Relaxed structures from a DFT study of interstitial H in amorphous In-Ga-Zn oxide (In:Ga:Zn = 5:1:6)

They can include metastable forms and reference structures, such as a clean host or a free molecule. Learned potentials proposed many of the starting structures, and made any amorphous part.

A periodic cell (Ga6HIn30O90Zn36, charge +1), relaxed in r2SCAN:
163
Lattice="12.7451 0 0 0 12.7451 0 0 0 12.7451" pbc="T T T"
O 6.831 4.507 0.177
Ga 2.987 5.129 0.196
O 10.547 6.297 0.249
O 8.992 12.501 0.188
O 1.205 11.5 0.291
O 3.782 3.487 0.522
O 9.393 8.902 0.529
O 4.822 11.005 0.496
O 4.154 6.467 0.574
O 1.272 1.765 0.792
Zn 8.638 3.988 0.84
Zn 11.349 9.228 0.796
O 1.381 5.626 1.018
Zn 12.503 2.915 1.139
Zn 3.029 11.602 1.093
Zn 12.467 12.506 1.134
Zn 8.981 10.836 1.253
O 11.002 11.084 1.319
In 5.808 3.096 1.444
O 2.614 9.447 1.517
In 9.15 7.004 1.648
O 7.118 7.083 1.735
Zn 3.315 7.606 1.838
In 9.398 1.257 1.854
In 5.677 9.593 1.925
O 11.512 1.24 2.074
In 2.666 2.288 2.183
O 7.739 2.557 2.15
O 9.145 4.965 2.4
O 12.255 8.707 2.486
O 7.675 10.049 2.479
O 2.973 12.665 2.772
O 4.641 2.121 2.86
O 12.283 3.883 2.853
O 2.866 4.255 3.011
O 4.814 8.055 3.124
O 0.407 11.445 3.147
In 1.12 5.388 3.226
In 1.329 9.454 3.158
O 9.082 12.341 3.191
O 5.941 4.612 3.359
Zn 6.214 6.63 3.409
O 2.054 7.319 3.362
In 11.04 11.453 3.434
Zn 10.681 4.899 3.58
O 9.699 7.521 3.587
O 5.303 10.987 3.574
In 4.846 0.291 3.715
O 1.322 1.788 3.932
In 7.923 3.698 3.913
Zn 7.324 11.459 3.859
Ga 1.529 12.664 3.917
O 9.703 2.382 3.972
Ga 11.424 8.086 3.979
Zn 8.465 9.043 4.014
In 11.84 2.116 4.091
O 12.031 6.237 4.112
Ga 4.261 4.348 4.216
O 10.397 9.814 4.528
O 6.811 0.494 4.555
O 7.257 7.531 4.838
O 11.208 0.179 4.941
Zn 9.163 0.762 4.873
In 3.505 7.787 4.875
O 2.458 9.747 4.908
O 9.284 4.868 5.164
O 4.299 5.895 5.323
Zn 8.921 6.712 5.348
Zn 4.337 10.537 5.253
O 1.531 4.912 5.448
O 7.677 10.235 5.492
O 3.884 3.125 5.592
O 12.399 8.402 5.625
O 1.411 12.357 5.703
In 1.766 2.831 5.846
O 4.318 12.499 5.798
O 7.123 3.096 5.899
O 12.451 2.582 6.096
In 0.148 6.362 6.073
Zn 6.623 8.593 6.295
O 4.694 8.935 6.297
Zn 12.35 12.499 6.404
In 6.27 0.699 6.513
O 1.991 7.411 6.556
In 10.784 9.504 6.576
O 8.629 0.332 6.715
Zn 5.502 3.582 6.728
Zn 8.615 3.996 6.752
O 9.754 7.712 6.79
In 1.362 9.447 6.844
Ga 8.166 11.227 6.93
Ga 2.803 12.459 6.899
In 3.051 5.637 7.074
O 12.401 10.641 7.247
O 11.793 5.434 7.53
O 2.279 1.392 7.574
Zn 11.712 3.491 7.608
O 2.765 10.812 7.715
O 6.575 11.681 7.718
O 5.294 1.818 7.896
O 9.759 2.99 7.939
O 9.576 10.642 7.894
O 4.609 4.585 8.075
O 11.884 0.374 8.187
In 9.908 0.926 8.284
O 1.92 4.205 8.259
O 8.319 5.481 8.31
O 6.56 8.469 8.286
Zn 4.526 8.737 8.286
In 10.27 6.477 8.377
In 3.453 2.769 8.715
O 3.549 7.09 8.849
Zn 0.75 1.278 8.956
O 0.909 8.987 9.11
Zn 12.37 11.377 9.118
In 7.102 6.846 9.386
O 12.193 2.86 9.46
Zn 8.84 3.89 9.464
Zn 6.028 1.579 9.631
In 6.401 10.893 9.609
Zn 9.587 9.828 9.669
Zn 2.454 10.515 9.68
Zn 4.187 5.442 9.815
O 10.427 8.01 9.811
O 4.546 10.057 9.826
O 1.298 12.141 9.846
In 1.942 7.425 10.145
O 7.559 2.762 10.235
In 0.961 4.173 10.242
O 10.154 5.153 10.234
O 9.719 0.838 10.339
O 1.999 2.229 10.401
O 4.737 2.904 10.398
Zn 12.146 8.859 10.406
H 11.044 4.875 10.494
O 0.238 6.208 10.476
O 11.194 10.658 10.493
O 5.84 5.77 10.65
O 8.024 10.232 10.636
O 6.415 12.734 10.624
O 2.69 5.278 11.076
Zn 6.264 3.884 11.175
In 11.123 2.331 11.264
O 7.935 7.181 11.29
O 2.609 9.097 11.28
Zn 9.824 6.924 11.36
In 1.413 0.428 11.712
In 8.012 1.17 11.684
Zn 10.524 12.068 11.656
Zn 3.598 2.249 11.796
Zn 4.431 9.577 11.786
O 12.027 0.586 11.952
O 12.334 3.895 12.117
Zn 7.824 9.019 12.085
O 3.438 0.398 12.278
O 12.603 8.399 12.282
Zn 5.32 12.673 12.351
In 12.538 6.133 12.554
O 5.944 8.719 12.634
O 6.219 1.596 12.741
O 9.51 2.532 12.665
In 6.172 6.566 12.69
Zn 1.377 9.578 12.711

A periodic cell (Ga6HIn30O90Zn36, charge +1), relaxed in HSE06:
163
Lattice="12.7451 0 0 0 12.7451 0 0 0 12.7451" pbc="T T T"
O 6.241 1.599 0.006
O 6.811 4.501 0.187
Ga 2.987 5.128 0.201
O 9.002 12.513 0.182
O 10.576 6.345 0.252
O 1.207 11.512 0.292
O 3.789 3.491 0.533
O 9.378 8.91 0.539
O 4.822 11.009 0.493
O 4.149 6.466 0.576
O 1.294 1.788 0.787
Zn 8.618 3.979 0.842
Zn 11.336 9.215 0.814
O 1.376 5.623 1.02
Zn 12.515 2.919 1.145
Zn 3.03 11.619 1.097
Zn 12.444 12.493 1.128
Zn 8.984 10.845 1.255
O 10.995 11.077 1.354
In 5.811 3.086 1.451
O 2.605 9.449 1.521
In 9.158 7.002 1.644
O 7.135 7.056 1.715
Zn 3.322 7.613 1.845
In 9.403 1.262 1.864
In 5.67 9.617 1.926
O 11.508 1.245 2.074
In 2.67 2.293 2.189
O 7.745 2.563 2.163
O 9.158 4.97 2.383
O 12.272 8.705 2.493
O 7.66 10.065 2.477
O 4.64 2.093 2.835
O 2.971 12.661 2.79
O 12.295 3.881 2.865
O 2.855 4.247 3.023
O 4.818 8.074 3.122
In 1.124 5.39 3.227
In 1.332 9.455 3.155
O 0.399 11.438 3.162
O 9.079 12.357 3.201
O 5.931 4.614 3.36
Zn 6.222 6.641 3.391
O 2.061 7.312 3.366
In 11.034 11.458 3.448
Zn 10.689 4.897 3.573
O 9.713 7.536 3.567
O 5.296 11.005 3.569
In 4.834 0.295 3.733
O 1.318 1.786 3.923
In 7.929 3.714 3.911
Zn 7.318 11.467 3.868
Ga 1.517 12.666 3.91
O 9.71 2.387 3.973
Ga 11.435 8.082 3.974
Zn 8.464 9.051 4.004
In 11.839 2.116 4.089
O 12.045 6.238 4.109
Ga 4.255 4.365 4.217
O 10.406 9.816 4.53
O 6.783 0.489 4.598
O 7.273 7.533 4.821
O 11.212 0.187 4.934
Zn 9.165 0.774 4.886
In 3.495 7.781 4.877
O 2.442 9.73 4.907
O 9.298 4.878 5.144
Zn 4.319 10.523 5.234
O 4.275 5.899 5.33
Zn 8.94 6.722 5.332
O 1.529 4.91 5.461
O 7.676 10.243 5.493
O 3.873 3.122 5.572
O 12.401 8.39 5.62
O 1.409 12.377 5.696
In 1.766 2.829 5.82
O 4.302 12.48 5.809
O 7.133 3.162 5.874
O 12.464 2.594 6.083
In 0.149 6.36 6.066
Zn 6.614 8.576 6.28
O 4.687 8.928 6.285
Zn 12.348 12.489 6.398
In 6.227 0.623 6.542
O 1.982 7.405 6.562
In 10.795 9.486 6.564
O 8.65 0.319 6.736
Zn 5.494 3.556 6.711
Zn 8.626 4.016 6.738
O 9.786 7.695 6.784
In 1.359 9.436 6.844
Ga 8.188 11.219 6.929
Ga 2.783 12.458 6.901
In 3.036 5.628 7.077
O 12.403 10.628 7.229
O 11.8 5.451 7.527
O 2.287 1.398 7.571
Zn 11.733 3.505 7.608
O 2.738 10.815 7.712
O 6.602 11.653 7.736
O 5.308 1.807 7.888
O 9.769 3.001 7.928
O 9.58 10.591 7.874
O 4.588 4.566 8.063
O 11.88 0.375 8.177
In 9.923 0.956 8.281
O 1.923 4.214 8.289
O 8.339 5.487 8.322
O 6.55 8.384 8.26
Zn 4.551 8.707 8.288
In 10.278 6.476 8.376
In 3.445 2.771 8.713
O 3.529 7.08 8.853
Zn 0.751 1.28 8.961
O 0.899 8.991 9.113
Zn 12.372 11.375 9.102
In 7.104 6.817 9.397
O 12.195 2.865 9.472
Zn 8.85 3.888 9.456
Zn 6.039 1.604 9.635
In 6.396 10.923 9.636
Zn 9.578 9.814 9.66
Zn 2.448 10.516 9.673
Zn 4.174 5.436 9.81
O 10.426 7.996 9.809
O 4.567 10.052 9.819
O 1.289 12.147 9.857
In 1.935 7.439 10.132
O 10.168 5.146 10.24
O 9.723 0.874 10.329
O 7.563 2.777 10.251
In 0.965 4.173 10.254
O 1.989 2.228 10.405
O 4.723 2.894 10.391
Zn 12.131 8.865 10.416
H 11.048 4.867 10.514
O 0.267 6.213 10.497
O 11.179 10.665 10.473
O 6.428 0.007 10.629
O 8 10.193 10.616
O 5.828 5.768 10.652
O 2.691 5.251 11.089
Zn 6.245 3.88 11.185
In 11.135 2.336 11.277
O 7.927 7.156 11.291
O 2.61 9.098 11.265
Zn 9.817 6.9 11.352
Zn 10.52 12.094 11.622
In 1.415 0.428 11.719
In 8.023 1.19 11.693
Zn 3.569 2.268 11.799
Zn 4.433 9.573 11.784
O 12.033 0.593 11.951
O 12.33 3.903 12.115
Zn 7.813 8.994 12.084
O 3.435 0.407 12.269
O 12.605 8.416 12.286
Zn 5.316 12.693 12.354
In 12.552 6.148 12.556
O 9.519 2.532 12.669
In 6.16 6.559 12.696
O 5.935 8.709 12.654
Zn 1.387 9.586 12.705

A periodic cell (Ga6HIn30O90Zn36, charge +1), relaxed in r2SCAN:
163
Lattice="12.7451 0 0 0 12.7451 0 0 0 12.7451" pbc="T T T"
O 6.2 1.563 0.061
O 6.802 4.52 0.182
Ga 2.976 5.172 0.187
O 9.02 12.532 0.182
O 10.553 6.307 0.303
O 1.243 11.574 0.279
O 3.808 3.537 0.536
O 4.132 6.534 0.539
O 4.726 11.04 0.541
O 9.366 8.933 0.61
O 1.501 1.833 0.657
Zn 11.313 9.185 0.786
Zn 8.608 4.009 0.852
O 1.392 5.698 1.022
Zn 12.577 2.836 1.068
Zn 12.405 12.444 1.099
Zn 8.989 10.874 1.259
O 11.014 11.057 1.345
Zn 2.95 11.393 1.308
In 5.808 3.11 1.462
O 2.507 9.432 1.565
In 9.129 7.017 1.659
In 9.446 1.282 1.838
O 7.087 7.118 1.757
Zn 3.287 7.606 1.861
In 5.714 9.569 1.942
O 11.596 1.252 2.026
In 2.68 2.329 2.249
O 7.739 2.556 2.16
O 9.112 4.976 2.413
O 12.199 8.687 2.497
O 7.681 10.072 2.509
O 12.318 3.863 2.796
O 2.971 12.665 2.786
O 4.653 2.112 2.872
O 2.884 4.293 3.019
O 4.8 8.053 3.136
In 1.101 5.388 3.215
O 0.42 11.409 3.16
O 9.117 12.349 3.17
In 1.253 9.383 3.251
O 5.941 4.616 3.388
Zn 6.222 6.633 3.448
O 2.044 7.311 3.397
Zn 10.671 4.858 3.545
In 11.046 11.393 3.454
O 9.65 7.501 3.617
O 5.29 10.979 3.567
In 4.854 0.286 3.735
O 1.349 1.783 3.932
O 9.743 2.374 3.919
In 7.917 3.674 3.928
Zn 7.338 11.473 3.869
Ga 1.522 12.648 3.931
Ga 11.375 8.044 3.98
Zn 8.443 9.035 4.049
In 11.879 2.116 4.057
O 11.993 6.2 4.114
Ga 4.26 4.378 4.245
O 6.819 0.49 4.554
O 10.36 9.791 4.574
O 11.253 0.172 4.898
Zn 9.226 0.753 4.855
O 7.26 7.51 4.899
In 3.508 7.799 4.898
O 2.47 9.751 4.928
O 9.25 4.83 5.17
Zn 4.358 10.541 5.266
O 1.527 4.932 5.426
O 4.309 5.917 5.351
Zn 8.933 6.685 5.413
O 12.445 8.412 5.547
O 7.638 10.235 5.506
O 3.872 3.142 5.603
O 1.415 12.349 5.715
O 4.337 12.5 5.812
In 1.754 2.866 5.88
O 7.095 3.039 5.924
O 12.447 2.571 6.069
In 0.131 6.369 6.068
Zn 6.614 8.592 6.333
O 4.692 8.947 6.327
Zn 12.338 12.463 6.393
In 6.321 0.733 6.524
O 1.982 7.42 6.576
In 10.802 9.411 6.607
O 8.684 0.299 6.683
Zn 5.483 3.571 6.756
Zn 8.549 4.023 6.782
O 9.921 7.553 6.837
In 1.381 9.457 6.856
Ga 8.19 11.209 6.937
Ga 2.815 12.472 6.902
In 3.046 5.659 7.087
O 12.396 10.608 7.232
O 2.273 1.395 7.581
Zn 11.669 3.472 7.571
O 11.892 5.393 7.564
O 2.764 10.833 7.739
O 6.631 11.73 7.755
O 5.273 1.799 7.916
O 9.724 2.992 7.914
O 9.556 10.526 7.897
O 4.602 4.601 8.089
O 11.857 0.33 8.165
O 1.914 4.203 8.211
In 9.905 0.954 8.278
O 8.281 5.48 8.285
O 6.567 8.496 8.328
Zn 4.531 8.768 8.32
In 10.341 6.31 8.509
In 3.439 2.788 8.72
Zn 0.709 1.281 8.916
O 3.547 7.123 8.868
O 0.896 9.029 9.142
Zn 12.352 11.336 9.104
O 12.211 2.827 9.392
In 7.136 6.855 9.404
Zn 8.789 3.89 9.498
In 6.436 10.889 9.623
Zn 5.983 1.559 9.669
Zn 9.596 9.737 9.691
Zn 2.408 10.513 9.689
Zn 4.178 5.468 9.824
O 4.549 10.108 9.843
O 1.267 12.161 9.846
O 10.399 7.914 9.883
O 7.492 2.75 10.247
In 0.883 4.234 10.161
In 1.953 7.468 10.169
O 9.692 0.917 10.325
O 10.194 4.921 10.265
O 1.955 2.279 10.382
O 4.699 2.904 10.421
Zn 12.094 8.794 10.422
O 0.258 6.274 10.46
O 11.178 10.665 10.499
O 5.829 5.802 10.655
O 8.048 10.224 10.653
O 6.388 12.717 10.676
H 3.68 0.152 10.756
O 2.675 5.259 11.065
In 11.028 2.612 11.18
Zn 6.222 3.908 11.172
Zn 9.771 6.524 11.323
O 7.945 7.149 11.341
O 2.608 9.144 11.306
Zn 10.53 12.192 11.548
O 3.526 0.37 11.686
In 1.293 0.485 11.679
In 7.997 1.194 11.699
Zn 3.406 2.425 11.786
Zn 4.438 9.603 11.787
O 11.963 0.763 11.953
O 12.438 3.907 12.134
Zn 7.889 8.993 12.088
O 12.601 8.406 12.292
In 12.52 6.103 12.529
Zn 5.369 12.646 12.469
O 5.964 8.778 12.643
O 9.486 2.573 12.672
In 6.162 6.595 12.696
Zn 1.329 9.608 12.705

A periodic cell (Ga6HIn30O90Zn36, charge +1), relaxed in HSE06:
163
Lattice="12.7451 0 0 0 12.7451 0 0 0 12.7451" pbc="T T T"
O 6.226 1.564 0.066
O 6.781 4.508 0.192
Ga 2.976 5.16 0.201
O 9.022 12.543 0.181
O 10.579 6.362 0.294
O 1.249 11.585 0.282
O 4.129 6.52 0.546
O 4.733 11.047 0.54
O 3.807 3.524 0.552
O 9.351 8.938 0.611
O 1.496 1.83 0.677
Zn 11.303 9.172 0.802
Zn 8.589 3.997 0.854
O 1.386 5.685 1.028
Zn 12.581 2.843 1.085
Zn 12.394 12.445 1.097
Zn 8.993 10.877 1.263
Zn 2.955 11.398 1.313
O 11.012 11.054 1.368
In 5.81 3.092 1.467
O 2.507 9.434 1.567
In 9.138 7.012 1.654
O 7.106 7.081 1.736
In 9.445 1.28 1.849
Zn 3.296 7.608 1.867
In 5.705 9.59 1.945
O 11.582 1.254 2.031
O 7.743 2.559 2.172
In 2.684 2.327 2.252
O 9.132 4.977 2.391
O 12.215 8.687 2.507
O 7.666 10.081 2.506
O 4.65 2.077 2.844
O 12.327 3.859 2.817
O 2.969 12.653 2.806
O 2.871 4.281 3.031
O 4.805 8.066 3.131
In 1.103 5.389 3.22
In 1.261 9.383 3.243
O 0.415 11.4 3.177
O 9.117 12.355 3.179
O 5.933 4.612 3.398
Zn 6.231 6.639 3.427
O 2.05 7.307 3.399
Zn 10.675 4.857 3.543
In 11.045 11.395 3.462
O 9.666 7.51 3.599
O 5.282 10.988 3.566
In 4.842 0.282 3.751
O 1.345 1.78 3.923
O 9.747 2.376 3.922
In 7.918 3.679 3.928
Zn 7.331 11.473 3.878
Ga 1.512 12.648 3.927
Ga 11.387 8.041 3.98
Zn 8.445 9.039 4.039
In 11.876 2.114 4.059
O 12.007 6.2 4.114
Ga 4.251 4.394 4.247
O 6.795 0.482 4.577
O 10.371 9.793 4.572
O 11.26 0.174 4.891
Zn 9.237 0.756 4.863
O 7.272 7.514 4.877
In 3.501 7.795 4.899
O 2.453 9.733 4.928
O 9.244 4.833 5.151
Zn 4.343 10.533 5.26
O 1.526 4.931 5.441
O 4.282 5.921 5.357
Zn 8.943 6.69 5.397
O 7.642 10.241 5.509
O 3.859 3.142 5.587
O 12.436 8.396 5.557
O 1.416 12.368 5.711
O 4.329 12.491 5.821
In 1.754 2.861 5.852
O 7.097 3.059 5.91
O 12.458 2.586 6.059
In 0.131 6.367 6.065
Zn 6.609 8.575 6.318
O 4.685 8.939 6.316
Zn 12.34 12.454 6.39
In 6.305 0.704 6.534
O 1.972 7.418 6.585
In 10.803 9.401 6.597
O 8.701 0.297 6.698
Zn 5.472 3.558 6.743
Zn 8.555 4.023 6.77
O 9.919 7.555 6.831
In 1.375 9.452 6.854
Ga 8.203 11.211 6.932
Ga 2.805 12.477 6.901
In 3.027 5.652 7.091
O 12.394 10.597 7.217
O 2.28 1.406 7.577
Zn 11.691 3.489 7.579
O 11.879 5.415 7.551
O 2.741 10.84 7.732
O 6.652 11.729 7.763
O 5.282 1.795 7.907
O 9.737 2.995 7.904
O 9.557 10.502 7.875
O 4.58 4.592 8.077
O 11.858 0.336 8.158
O 1.914 4.216 8.245
In 9.921 0.974 8.276
O 8.281 5.477 8.28
O 6.557 8.414 8.303
Zn 4.558 8.732 8.324
In 10.33 6.319 8.498
In 3.432 2.794 8.714
Zn 0.713 1.286 8.925
O 3.523 7.114 8.88
O 0.885 9.043 9.144
Zn 12.357 11.34 9.092
O 12.214 2.836 9.412
In 7.133 6.82 9.409
Zn 8.812 3.893 9.489
In 6.43 10.926 9.633
Zn 6.004 1.588 9.663
Zn 9.583 9.74 9.676
Zn 2.405 10.522 9.68
Zn 4.159 5.462 9.827
O 4.573 10.103 9.836
O 10.402 7.92 9.865
O 1.264 12.171 9.861
In 0.895 4.227 10.186
O 10.194 4.955 10.246
In 1.938 7.496 10.151
O 9.698 0.942 10.317
O 7.506 2.766 10.261
O 1.952 2.268 10.388
O 4.695 2.901 10.402
Zn 12.076 8.815 10.435
O 0.301 6.272 10.492
O 11.162 10.678 10.478
O 8.015 10.187 10.628
O 5.815 5.797 10.657
O 6.403 12.738 10.672
H 3.669 0.178 10.77
O 2.685 5.195 11.089
In 11.05 2.592 11.2
Zn 6.215 3.907 11.176
Zn 9.779 6.545 11.314
O 7.933 7.128 11.334
O 2.611 9.15 11.29
Zn 10.525 12.204 11.533
O 3.528 0.385 11.698
In 1.301 0.49 11.693
In 8.012 1.214 11.705
Zn 3.406 2.445 11.775
Zn 4.444 9.601 11.783
O 11.973 0.754 11.954
O 12.43 3.908 12.141
Zn 7.872 8.97 12.082
O 12.604 8.427 12.294
In 12.531 6.106 12.534
Zn 5.374 12.659 12.46
O 9.497 2.571 12.675
In 6.153 6.583 12.699
O 5.95 8.765 12.667
Zn 1.341 9.616 12.699

A periodic cell (Ga6HIn30O90Zn36, charge -1), relaxed in r2SCAN:
163
Lattice="12.7451 0 0 0 12.7451 0 0 0 12.7451" pbc="T T T"
O 6.222 1.279 0.12
O 6.615 4.33 0.215
Ga 3.006 5.104 0.218
O 1.123 11.453 0.228
O 9.047 12.473 0.169
O 10.663 6.394 0.403
O 5.007 10.575 0.434
O 3.719 3.404 0.549
O 9.351 8.912 0.465
O 4.197 6.411 0.686
O 1.314 1.701 0.832
Zn 11.34 9.162 0.778
Zn 8.484 3.958 0.864
O 1.441 5.743 1.016
Zn 12.489 2.823 1.079
Zn 8.975 10.79 1.149
Zn 3.01 11.494 1.077
Zn 12.397 12.428 1.141
In 5.738 2.858 1.422
O 10.973 11.013 1.4
In 9.013 7.081 1.6
O 2.558 9.537 1.619
O 6.887 7.448 1.706
In 9.396 1.267 1.836
Zn 3.216 7.646 1.801
O 11.522 1.223 2.076
In 5.775 9.494 2.123
In 2.614 2.359 2.245
O 7.667 2.537 2.207
O 8.959 5.054 2.365
O 12.199 8.693 2.529
O 7.742 10.123 2.527
O 2.955 12.624 2.744
O 12.242 3.906 2.781
O 4.572 2.151 2.96
O 2.819 4.326 3.042
In 1.031 5.431 3.224
O 4.676 8.038 3.178
In 1.246 9.471 3.222
O 0.361 11.47 3.157
O 9.095 12.424 3.246
O 5.896 4.691 3.447
Zn 6.119 6.665 3.432
O 1.97 7.348 3.379
Zn 10.57 4.909 3.482
O 9.625 7.567 3.542
In 10.989 11.43 3.494
O 5.291 10.96 3.621
In 4.797 0.264 3.713
O 1.312 1.831 3.949
O 9.715 2.472 3.91
In 7.816 3.705 3.936
Zn 7.345 11.546 3.855
Ga 1.499 12.701 3.878
Ga 11.355 8.073 4.026
In 11.843 2.174 4.078
Zn 8.511 9.123 4.103
O 11.919 6.204 4.151
Ga 4.21 4.398 4.259
O 6.747 0.55 4.493
O 10.406 9.814 4.659
O 7.176 7.616 4.796
O 11.228 0.231 4.942
Zn 9.231 0.865 4.875
In 3.403 7.779 4.915
O 2.403 9.745 4.962
O 9.159 4.889 5.119
Zn 8.82 6.729 5.32
Zn 4.284 10.553 5.31
O 4.242 5.925 5.401
O 1.473 4.975 5.466
O 7.627 10.304 5.498
O 3.815 3.184 5.634
O 12.352 8.343 5.668
O 1.408 12.433 5.668
O 4.323 12.54 5.772
In 1.698 2.907 5.923
O 7.066 3.066 5.936
O 12.379 2.725 6.081
In 0.041 6.327 6.155
Zn 6.614 8.659 6.301
O 4.655 8.926 6.309
Zn 12.345 12.447 6.389
In 6.307 0.758 6.484
O 8.575 0.415 6.642
O 1.938 7.406 6.659
Zn 5.445 3.543 6.774
Zn 8.565 4.07 6.767
O 9.471 7.775 6.779
In 10.83 9.389 6.786
Ga 2.805 12.571 6.845
In 1.419 9.451 6.936
Ga 8.188 11.298 6.902
In 3.037 5.64 7.15
O 12.493 10.645 7.266
O 2.243 1.449 7.583
O 11.562 5.513 7.591
O 2.852 10.919 7.619
Zn 11.588 3.559 7.659
O 6.613 11.736 7.747
O 9.685 10.917 7.822
O 5.218 1.749 7.9
O 9.688 2.921 7.872
O 11.892 0.385 8.151
O 4.59 4.526 8.153
In 9.894 0.869 8.26
O 1.898 4.198 8.262
O 8.24 5.444 8.283
O 6.531 8.604 8.313
Zn 4.484 8.732 8.272
In 10.095 6.673 8.498
In 3.43 2.759 8.804
O 3.655 7.042 8.876
O 11.075 8.531 8.867
Zn 0.712 1.334 8.966
Zn 12.427 11.433 9.107
O 1.303 9.162 9.276
O 12.255 2.87 9.411
Zn 8.681 3.811 9.393
In 7.102 6.965 9.44
In 6.451 10.694 9.541
Zn 5.949 1.341 9.613
Zn 9.804 9.925 9.553
Zn 2.601 10.741 9.571
O 4.462 10.051 9.827
O 1.345 12.229 9.838
Zn 4.329 5.441 9.876
O 7.462 2.555 10.183
In 2.094 7.406 10.239
O 9.712 0.876 10.318
In 0.945 4.191 10.27
O 8.983 7.304 10.305
Zn 12.3 8.93 10.331
O 2.011 2.23 10.475
O 4.729 2.692 10.474
O 10.051 4.461 10.532
O 0.351 6.258 10.458
O 8.213 10.266 10.481
O 11.314 10.757 10.541
O 6.069 5.612 10.631
O 6.382 12.527 10.634
Zn 6.26 3.721 11.143
O 2.801 5.22 11.085
In 10.986 2.641 11.195
O 6.339 8.19 11.486
Zn 9.557 5.906 11.619
Zn 10.597 12.235 11.574
In 1.346 0.442 11.748
In 7.986 1.056 11.662
O 2.857 8.574 11.742
Zn 8.232 8.759 11.66
Zn 4.656 9.24 11.692
Zn 3.569 2.082 11.876
O 11.991 0.824 11.953
O 12.466 3.938 12.167
O 12.617 8.455 12.215
O 3.45 0.17 12.329
Zn 5.332 12.372 12.335
In 12.569 6.169 12.515
H 8.188 6.148 12.571
O 9.407 2.5 12.743
In 6.146 6.44 12.722
Zn 1.456 9.531 12.68

A periodic cell (Ga6HIn30O90Zn36, charge -1), relaxed in HSE06:
163
Lattice="12.7451 0 0 0 12.7451 0 0 0 12.7451" pbc="T T T"
O 9.412 2.485 0.021
O 6.244 1.275 0.112
O 6.605 4.328 0.223
Ga 3.01 5.108 0.223
O 1.127 11.463 0.232
O 9.055 12.474 0.16
O 10.68 6.421 0.395
O 5.014 10.57 0.442
O 9.338 8.906 0.463
O 3.728 3.413 0.559
O 4.193 6.422 0.681
O 1.342 1.719 0.829
Zn 11.329 9.138 0.789
Zn 8.474 3.95 0.87
O 1.439 5.735 1.023
Zn 12.506 2.819 1.089
Zn 8.979 10.789 1.147
Zn 3.003 11.503 1.09
Zn 12.382 12.413 1.14
In 5.748 2.832 1.407
O 10.97 11 1.421
In 9.008 7.072 1.59
O 2.542 9.531 1.621
O 6.888 7.444 1.702
In 9.401 1.268 1.844
Zn 3.222 7.647 1.821
O 11.524 1.218 2.078
In 5.773 9.508 2.133
O 7.663 2.539 2.225
In 2.624 2.367 2.251
O 8.968 5.057 2.355
O 12.215 8.684 2.533
O 7.733 10.134 2.525
O 12.255 3.899 2.794
O 2.957 12.606 2.769
O 4.577 2.116 2.921
O 2.811 4.32 3.059
In 1.031 5.43 3.231
O 4.678 8.057 3.186
In 1.246 9.468 3.223
O 0.356 11.46 3.175
O 9.096 12.435 3.249
Zn 6.125 6.68 3.428
O 1.976 7.338 3.391
O 5.891 4.707 3.484
Zn 10.571 4.893 3.48
O 9.631 7.575 3.519
In 10.985 11.434 3.499
O 5.289 10.972 3.62
In 4.789 0.264 3.735
O 1.313 1.827 3.938
O 9.726 2.477 3.906
In 7.805 3.709 3.94
Zn 7.342 11.551 3.861
Ga 1.492 12.698 3.876
Ga 11.357 8.068 4.017
In 11.845 2.168 4.075
O 11.924 6.198 4.147
Zn 8.514 9.129 4.095
Ga 4.2 4.425 4.271
O 6.73 0.542 4.522
O 10.414 9.816 4.649
O 7.185 7.625 4.79
O 11.233 0.232 4.934
Zn 9.241 0.873 4.879
In 3.397 7.782 4.923
O 2.391 9.733 4.963
O 9.144 4.887 5.107
Zn 8.826 6.731 5.29
Zn 4.274 10.55 5.303
O 4.21 5.934 5.42
O 1.465 4.973 5.487
O 7.633 10.311 5.498
O 3.804 3.182 5.615
O 12.342 8.333 5.658
O 1.409 12.456 5.666
O 4.316 12.535 5.782
In 1.698 2.902 5.897
O 7.063 3.077 5.933
O 12.391 2.729 6.069
In 0.037 6.332 6.146
Zn 6.61 8.658 6.295
O 4.649 8.927 6.306
Zn 12.347 12.442 6.384
In 6.305 0.737 6.501
O 8.593 0.419 6.659
O 1.924 7.41 6.663
O 9.489 7.771 6.748
Zn 5.426 3.522 6.765
Zn 8.559 4.075 6.762
In 10.839 9.382 6.771
Ga 2.797 12.578 6.846
In 1.421 9.449 6.939
Ga 8.206 11.303 6.892
In 3.011 5.64 7.162
O 12.498 10.633 7.252
O 2.249 1.462 7.58
O 11.563 5.531 7.583
O 2.828 10.928 7.617
Zn 11.607 3.574 7.659
O 6.635 11.729 7.745
O 9.694 10.888 7.791
O 5.224 1.741 7.9
O 9.699 2.936 7.866
O 11.888 0.388 8.143
O 4.568 4.518 8.142
In 9.91 0.905 8.26
O 1.901 4.211 8.297
O 8.254 5.443 8.287
O 6.528 8.55 8.306
Zn 4.504 8.702 8.277
In 10.085 6.689 8.46
In 3.422 2.763 8.804
O 3.629 7.034 8.88
O 11.067 8.523 8.856
Zn 0.712 1.34 8.971
Zn 12.435 11.437 9.092
O 1.295 9.158 9.272
O 12.257 2.879 9.422
Zn 8.7 3.807 9.397
In 7.11 6.944 9.447
Zn 9.799 9.934 9.529
In 6.448 10.714 9.537
Zn 5.951 1.362 9.627
Zn 2.599 10.732 9.564
O 4.481 10.053 9.814
O 1.343 12.231 9.85
Zn 4.316 5.437 9.869
O 7.465 2.561 10.2
In 2.086 7.415 10.241
O 9.713 0.894 10.308
In 0.95 4.189 10.286
O 8.986 7.293 10.286
Zn 12.285 8.932 10.325
O 8.193 10.234 10.449
O 2.006 2.228 10.477
O 4.715 2.698 10.469
O 0.373 6.252 10.486
O 11.305 10.764 10.516
O 10.034 4.425 10.582
O 6.057 5.614 10.626
O 6.388 12.531 10.631
Zn 6.252 3.726 11.145
O 2.803 5.209 11.099
In 10.996 2.641 11.214
O 6.331 8.169 11.502
Zn 9.589 5.929 11.607
Zn 10.599 12.248 11.551
In 7.998 1.062 11.666
O 2.852 8.602 11.711
Zn 8.219 8.748 11.653
Zn 4.661 9.242 11.69
In 1.351 0.439 11.755
Zn 3.548 2.103 11.878
O 12.001 0.826 11.953
O 12.471 3.938 12.173
O 12.614 8.462 12.211
O 3.45 0.181 12.331
Zn 5.328 12.379 12.328
In 12.58 6.166 12.526
H 8.188 6.143 12.576
In 6.142 6.434 12.729
Zn 1.451 9.529 12.683
